Relaxed surfaces of ScP5O14 (Pnma)

Miller indices refer to the conventional cell with roughly a = 8.6 Å, b = 12.4 Å, c = 8.8 Å. A slab's termination, or an adsorbate's site, needn't be the most stable one. Unless it was free, the lattice is the bulk crystal's, which may come from another functional.

A (001) slab with H2O added as an adsorbate (2 H, 57 O, 20 P and 4 Sc atoms), relaxed in r2SCAN with the first 20 atoms held:
83
Lattice="8.554 0 0 0 12.32 0 0 0 26.7619" pbc="T T F"
O 7.63 9.232 6.245
P 7.749 9.237 7.686
O 0.285 8.014 8.143
O 0.279 10.468 8.134
O 5.744 1.661 8.591
O 5.739 4.502 8.592
O 4.039 7.407 8.849
O 6.732 9.238 8.755
Sc 4.299 3.079 8.879
O 4.038 11.066 8.851
O 7.182 6.445 9.027
O 7.178 12.031 9.029
O 2.848 1.692 9.091
O 2.844 4.46 9.105
O 1.007 0.157 9.227
O 1.011 6.005 9.234
P 8.533 7.182 9.387
P 8.531 11.297 9.382
P 6.43 0.929 9.698
P 6.431 5.23 9.698
P 2.003 1.002 10.114
P 2.003 5.158 10.125
P 4.171 6.981 10.22
P 4.169 11.498 10.22
O 5.326 0.202 10.591
O 7.317 1.668 10.624
O 7.315 4.487 10.622
O 5.331 5.962 10.593
O 0.011 7.793 10.729
O 0.014 10.686 10.724
O 4.625 3.078 10.861
O 2.898 6.255 10.859
O 2.894 12.225 10.854
O 1.322 1.779 11.166
O 1.32 4.389 11.182
O 4.471 8.028 11.36
O 4.471 10.457 11.365
O 2.248 9.245 11.472
Sc 8.314 3.076 11.913
P 3.645 9.241 11.965
P 4.905 3.075 12.33
Sc 0.247 9.244 12.328
O 6.305 3.071 12.802
O 4.073 1.864 12.918
O 4.081 4.292 12.921
O 7.231 7.941 13.07
O 7.237 10.55 13.084
O 5.654 0.093 13.408
O 5.666 6.062 13.398
O 3.917 9.237 13.43
O 8.55 1.639 13.538
O 8.533 4.512 13.529
O 1.228 7.815 13.619
O 3.238 6.373 13.67
O 1.232 10.646 13.652
O 3.224 12.112 13.684
P 4.392 5.354 14.046
P 4.383 0.81 14.053
P 6.553 7.171 14.126
P 6.55 11.313 14.14
P 2.119 7.091 14.55
P 2.121 11.384 14.576
P 0.02 1.021 14.876
P 0.02 5.137 14.862
O 7.554 6.323 15.015
O 7.54 12.169 15.031
O 1.371 0.29 15.239
O 1.38 5.857 15.21
O 5.715 7.852 15.157
O 5.713 10.621 15.165
O 4.518 1.247 15.419
O 4.525 4.934 15.419
Sc 4.264 9.245 15.48
O 1.831 3.084 15.554
O 2.773 7.82 15.675
O 2.795 10.662 15.694
O 8.268 1.856 16.124
O 8.264 4.314 16.116
P 0.783 3.085 16.589
O 4.579 8.836 17.63
H 5.36 8.31 17.845
O 0.865 3.098 18.036
H 3.837 8.4 18.068

A (001) slab with H2O added as an adsorbate (2 H, 57 O, 20 P and 4 Sc atoms), relaxed in r2SCAN with the first 20 atoms held:
83
Lattice="8.554 0 0 0 12.32 0 0 0 26.7619" pbc="T T F"
O 7.63 9.232 6.245
P 7.749 9.237 7.686
O 0.285 8.014 8.143
O 0.279 10.468 8.134
O 5.744 1.661 8.591
O 5.739 4.502 8.592
O 4.039 7.407 8.849
O 6.732 9.238 8.755
Sc 4.299 3.079 8.879
O 4.038 11.066 8.851
O 7.182 6.445 9.027
O 7.178 12.031 9.029
O 2.848 1.692 9.091
O 2.844 4.46 9.105
O 1.007 0.157 9.227
O 1.011 6.005 9.234
P 8.533 7.182 9.387
P 8.531 11.297 9.382
P 6.43 0.929 9.698
P 6.431 5.23 9.698
P 2.002 1.003 10.114
P 2.003 5.159 10.125
P 4.172 6.981 10.22
P 4.167 11.499 10.22
O 5.325 0.202 10.59
O 7.315 1.668 10.626
O 7.318 4.488 10.62
O 5.332 5.961 10.593
O 0.012 7.792 10.729
O 0.012 10.685 10.724
O 4.628 3.087 10.859
O 2.899 6.255 10.859
O 2.892 12.225 10.853
O 1.322 1.78 11.166
O 1.32 4.39 11.182
O 4.476 8.027 11.36
O 4.468 10.456 11.364
O 2.248 9.231 11.47
Sc 8.315 3.082 11.913
P 3.645 9.238 11.963
P 4.908 3.082 12.328
Sc 0.25 9.236 12.332
O 6.308 3.09 12.8
O 4.09 1.856 12.906
O 4.069 4.283 12.928
O 7.245 7.91 13.064
O 7.232 10.519 13.096
O 5.686 0.101 13.404
O 5.654 6.055 13.398
O 3.915 9.238 13.427
O 8.54 1.645 13.533
O 8.553 4.514 13.538
O 1.24 10.667 13.621
O 3.221 6.362 13.676
O 1.237 7.842 13.662
O 3.257 12.1 13.67
P 4.405 0.807 14.042
P 4.382 5.348 14.051
P 6.552 7.159 14.124
P 6.559 11.307 14.143
P 2.125 7.092 14.577
P 2.134 11.389 14.552
P 0.031 1.019 14.866
P 0.02 5.135 14.874
O 7.537 6.305 15.024
O 7.571 12.149 15.024
O 5.715 7.857 15.142
O 1.397 0.307 15.208
O 1.369 5.869 15.237
O 5.704 10.645 15.171
O 4.531 1.245 15.41
O 4.518 4.929 15.424
Sc 4.274 9.239 15.471
O 1.841 3.085 15.571
O 2.811 7.8 15.697
O 2.79 10.66 15.677
O 8.277 1.843 16.12
O 8.265 4.302 16.123
P 0.784 3.078 16.597
O 4.51 9.235 17.667
O 0.856 3.075 18.044
H 4.161 8.491 18.17
H 4.332 10.036 18.172

A (001) slab with NH3 added as an adsorbate (3 H, 1 N, 56 O, 20 P and 4 Sc atoms), relaxed in r2SCAN with the first 20 atoms held:
84
Lattice="8.554 0 0 0 12.32 0 0 0 26.7619" pbc="T T F"
O 7.63 9.232 6.245
P 7.749 9.237 7.686
O 0.285 8.014 8.143
O 0.279 10.468 8.134
O 5.744 1.661 8.591
O 5.739 4.502 8.592
O 4.039 7.407 8.849
O 6.732 9.238 8.755
Sc 4.299 3.079 8.879
O 4.038 11.066 8.851
O 7.182 6.445 9.027
O 7.178 12.031 9.029
O 2.848 1.692 9.091
O 2.844 4.46 9.105
O 1.007 0.157 9.227
O 1.011 6.005 9.234
P 8.533 7.182 9.387
P 8.531 11.297 9.382
P 6.43 0.929 9.698
P 6.431 5.23 9.698
P 2.003 1.002 10.114
P 2.003 5.159 10.125
P 4.171 6.981 10.22
P 4.168 11.499 10.22
O 5.326 0.202 10.591
O 7.317 1.668 10.624
O 7.316 4.487 10.622
O 5.332 5.961 10.593
O 0.008 7.791 10.731
O 0.016 10.684 10.723
O 4.627 3.075 10.861
O 2.899 6.255 10.859
O 2.893 12.226 10.854
O 1.322 1.781 11.165
O 1.32 4.391 11.183
O 4.473 8.028 11.359
O 4.47 10.457 11.364
O 2.247 9.24 11.47
Sc 8.315 3.079 11.911
P 3.644 9.241 11.964
P 4.907 3.078 12.329
Sc 0.25 9.241 12.331
O 6.308 3.074 12.801
O 4.075 1.87 12.924
O 4.086 4.299 12.913
O 7.237 7.947 13.092
O 7.237 10.552 13.071
O 5.655 0.095 13.4
O 5.673 6.063 13.406
O 3.915 9.239 13.427
O 0 1.644 13.532
O 8.54 4.51 13.54
O 1.237 7.82 13.635
O 1.232 10.649 13.649
O 3.244 6.373 13.679
O 3.225 12.115 13.679
P 4.398 5.351 14.048
P 4.386 0.808 14.05
P 6.557 7.171 14.143
P 6.551 11.313 14.129
P 2.128 7.091 14.564
P 2.122 11.386 14.572
P 0.022 1.023 14.868
P 0.027 5.137 14.872
O 7.559 6.32 15.028
O 7.544 12.169 15.019
O 1.372 0.294 15.233
O 1.386 5.856 15.22
O 5.713 7.844 15.174
O 5.718 10.624 15.158
O 4.525 1.234 15.421
O 4.53 4.915 15.416
Sc 4.268 9.239 15.486
O 1.838 3.076 15.578
O 2.788 7.815 15.689
O 2.795 10.67 15.694
O 8.261 1.854 16.117
O 8.272 4.313 16.128
P 0.777 3.077 16.6
N 4.563 9.236 17.755
O 0.844 3.071 18.048
H 5.121 8.449 18.073
H 5.014 10.083 18.09
H 3.667 9.172 18.229

A (001) slab (56 O, 20 P and 4 Sc atoms), relaxed in r2SCAN with the first 20 atoms held:
80
Lattice="8.554 0 0 0 12.32 0 0 0 26.7619" pbc="T T F"
O 7.63 9.232 6.245
P 7.749 9.237 7.686
O 0.285 8.014 8.143
O 0.279 10.468 8.134
O 5.744 1.661 8.591
O 5.739 4.502 8.592
O 4.039 7.407 8.849
O 6.732 9.238 8.755
Sc 4.299 3.079 8.879
O 4.038 11.066 8.851
O 7.182 6.445 9.027
O 7.178 12.031 9.029
O 2.848 1.692 9.091
O 2.844 4.46 9.105
O 1.007 0.157 9.227
O 1.011 6.005 9.234
P 8.533 7.182 9.387
P 8.531 11.297 9.382
P 6.43 0.929 9.698
P 6.431 5.23 9.698
P 2 1.005 10.114
P 2.001 5.156 10.126
P 4.17 6.975 10.218
P 4.167 11.506 10.217
O 5.325 0.203 10.59
O 7.316 1.667 10.625
O 7.315 4.488 10.623
O 5.33 5.96 10.593
O 0.006 7.791 10.731
O 0.014 10.684 10.723
O 4.631 3.074 10.856
O 2.897 6.254 10.859
O 2.892 12.227 10.854
O 1.32 1.782 11.166
O 1.318 4.389 11.183
O 4.472 8.028 11.354
O 4.469 10.458 11.359
O 2.243 9.24 11.462
Sc 8.312 3.079 11.926
P 3.642 9.241 11.94
P 4.906 3.078 12.326
Sc 0.237 9.241 12.339
O 6.306 3.073 12.801
O 4.072 1.87 12.916
O 4.083 4.299 12.906
O 7.23 7.946 13.101
O 7.232 10.554 13.079
O 5.651 0.097 13.405
O 5.668 6.062 13.411
O 3.915 9.239 13.409
O 8.546 1.633 13.537
O 8.532 4.521 13.545
O 1.238 7.822 13.631
O 1.235 10.646 13.645
O 3.238 6.368 13.675
O 3.221 12.118 13.675
P 4.391 5.344 14.048
P 4.38 0.815 14.05
P 6.548 11.319 14.137
P 6.553 7.165 14.152
P 2.123 7.087 14.562
P 2.118 11.39 14.57
P 0.016 1.023 14.879
P 0.02 5.137 14.884
O 7.55 6.321 15.04
O 7.536 12.167 15.03
O 1.367 0.286 15.238
O 1.379 5.864 15.226
O 5.697 7.849 15.171
O 5.703 10.62 15.154
O 4.514 1.245 15.419
O 4.519 4.903 15.414
Sc 4.249 9.239 15.385
O 1.822 3.076 15.523
O 2.8 7.824 15.672
O 2.808 10.661 15.677
O 8.265 1.856 16.123
O 8.275 4.311 16.134
P 0.801 3.077 16.587
O 0.906 3.071 18.03
